Relaxed structures: P21/c La2SiO5(100) on Fm-3m HfO2(110)

2 cells of La2SiO5(100) on 6 of HfO2(110), with [001] along [1-10]; the film is strained by +1.6% and +0.7% in the plane and −1.2% along its normal. The learned potential PET-MAD placed the film on the substrate, for up to three pairs of terminations. DFT then relaxed up to 6 Å on each side of the interface, with the rest of the substrate held and the rest of the film rigid, and the same atoms of each slab alone.

The strained slab of P21/c La2SiO5(100) alone (48 La, 120 O and 24 Si atoms), relaxed in r2SCAN+rVV10:
192
Lattice="7.1247 0 0 0 15.1138 0 0 0 38.4" pbc="T T F"
La 5.998 0.076 7.296
O 3.666 0.298 7.264
O 5.9 2.424 7.291
O 2.34 2.793 7.285
O 0.106 4.917 7.266
La 2.437 5.14 7.293
La 5.998 7.64 7.294
O 3.668 7.861 7.264
O 5.902 9.986 7.286
O 2.339 10.356 7.29
O 0.105 12.481 7.267
La 2.437 12.704 7.295
O 1.189 0.294 7.883
Si 2.52 1.3 7.877
Si 6.082 3.918 7.879
O 4.752 4.926 7.883
O 1.189 7.855 7.882
Si 2.52 8.861 7.878
Si 6.082 11.479 7.879
O 4.752 12.487 7.883
O 2.747 1.548 9.521
O 6.307 3.675 9.524
O 2.398 5.397 9.522
O 5.96 7.383 9.522
O 2.747 9.106 9.522
O 6.307 11.232 9.522
O 2.399 12.955 9.524
O 5.96 14.939 9.524
La 4.755 5.454 10.382
La 1.192 7.326 10.38
La 4.755 13.011 10.384
La 1.192 14.883 10.382
La 5.031 1.741 10.6
La 1.469 3.483 10.6
La 5.031 9.297 10.601
La 1.469 11.04 10.599
O 0.213 1.657 11.475
O 3.772 3.567 11.476
O 7.075 5.514 11.539
O 3.513 7.267 11.541
O 0.212 9.213 11.475
O 3.772 11.123 11.476
O 7.075 13.071 11.54
O 3.513 14.824 11.541
O 4.94 1.252 13.043
O 1.374 3.972 13.043
O 4.94 8.809 13.043
O 1.374 11.529 13.043
Si 3.712 0.159 13.103
Si 0.146 5.065 13.102
Si 3.712 7.716 13.103
Si 0.146 12.622 13.102
O 2.424 0.996 13.678
O 5.979 4.23 13.674
O 2.424 8.553 13.678
O 5.979 11.787 13.674
La 0.041 1.887 13.891
La 3.601 3.338 13.892
La 0.041 9.443 13.891
La 3.601 10.895 13.892
O 0.399 6.315 14.076
O 3.967 6.466 14.077
O 0.399 13.872 14.076
O 3.967 14.023 14.077
O 5.256 2.54 15.637
O 1.688 2.69 15.635
O 5.256 10.097 15.637
O 1.688 10.247 15.635
La 5.619 5.663 15.819
La 2.053 7.118 15.821
La 5.619 13.22 15.819
La 2.053 14.675 15.821
O 6.801 0.454 16.035
O 3.236 4.772 16.037
O 6.801 8.011 16.035
O 3.236 12.328 16.037
Si 5.511 1.288 16.609
Si 1.945 3.938 16.611
Si 5.511 8.845 16.609
Si 1.945 11.495 16.611
O 4.283 0.193 16.665
O 0.72 5.035 16.673
O 4.283 7.75 16.665
O 0.72 12.592 16.673
O 5.709 1.696 18.183
O 2.145 3.528 18.184
O 5.451 5.476 18.227
O 1.888 7.306 18.225
O 5.709 9.252 18.183
O 2.145 11.085 18.184
O 5.451 13.033 18.227
O 1.888 14.863 18.225
La 0.616 5.45 19.13
La 4.18 7.332 19.123
La 0.616 13.007 19.13
La 4.18 14.889 19.123
La 0.926 1.671 19.276
La 4.487 3.554 19.275
La 0.926 9.228 19.276
La 4.487 11.111 19.275
O 3.217 1.698 20.173
O 6.779 3.526 20.177
O 2.958 5.476 20.218
O 6.519 7.306 20.219
O 3.217 9.255 20.173
O 6.779 11.083 20.177
O 2.958 13.033 20.218
O 6.519 14.863 20.219
O 0.825 1.252 21.733
O 4.383 3.972 21.733
O 0.825 8.809 21.733
O 4.383 11.529 21.733
Si 6.722 0.159 21.793
Si 3.155 5.065 21.791
Si 6.722 7.716 21.793
Si 3.155 12.622 21.791
O 5.434 0.996 22.367
O 1.864 4.23 22.364
O 5.434 8.553 22.367
O 1.864 11.787 22.364
La 3.051 1.887 22.581
La 6.611 3.338 22.582
La 3.051 9.443 22.581
La 6.611 10.895 22.582
O 3.409 6.315 22.765
O 6.976 6.466 22.767
O 3.409 13.872 22.765
O 6.976 14.023 22.767
O 1.141 2.54 24.327
O 4.697 2.69 24.325
O 1.141 10.097 24.327
O 4.697 10.247 24.325
La 1.504 5.663 24.509
La 5.062 7.118 24.511
La 1.504 13.22 24.509
La 5.062 14.675 24.511
O 2.686 0.454 24.725
O 6.245 4.772 24.726
O 2.686 8.011 24.725
O 6.245 12.328 24.726
Si 1.396 1.288 25.298
Si 4.955 3.938 25.3
Si 1.396 8.845 25.298
Si 4.955 11.495 25.3
O 0.168 0.193 25.355
O 3.73 5.035 25.363
O 0.168 7.75 25.355
O 3.73 12.592 25.363
O 1.589 1.739 26.854
O 5.152 3.484 26.855
O 1.331 5.437 26.916
O 4.894 7.339 26.914
O 1.589 9.296 26.854
O 5.152 11.041 26.855
O 1.331 12.994 26.916
O 4.894 14.896 26.914
La 3.631 5.527 27.806
La 0.07 7.256 27.798
La 3.631 13.084 27.806
La 0.07 14.813 27.798
La 3.913 1.68 28.011
La 0.351 3.546 28.01
La 3.913 9.237 28.011
La 0.351 11.103 28.01
O 6.275 1.609 28.895
O 2.713 3.608 28.895
O 5.926 5.323 28.863
O 2.363 7.46 28.86
O 6.275 9.166 28.895
O 2.713 11.165 28.895
O 5.926 12.88 28.863
O 2.363 15.017 28.86
Si 2.584 0.144 30.506
O 3.915 1.142 30.506
O 0.353 4.079 30.505
Si 6.146 5.075 30.508
Si 2.584 7.701 30.506
O 3.915 8.699 30.506
O 0.353 11.636 30.505
Si 6.146 12.632 30.508
O 1.425 1.13 31.111
La 6.226 1.361 31.124
La 2.664 3.859 31.125
O 4.988 4.087 31.11
O 2.769 6.201 31.077
O 6.329 6.572 31.088
O 1.425 8.687 31.111
La 6.226 8.918 31.124
La 2.664 11.416 31.125
O 4.988 11.644 31.11
O 2.769 13.758 31.077
O 6.329 14.128 31.088
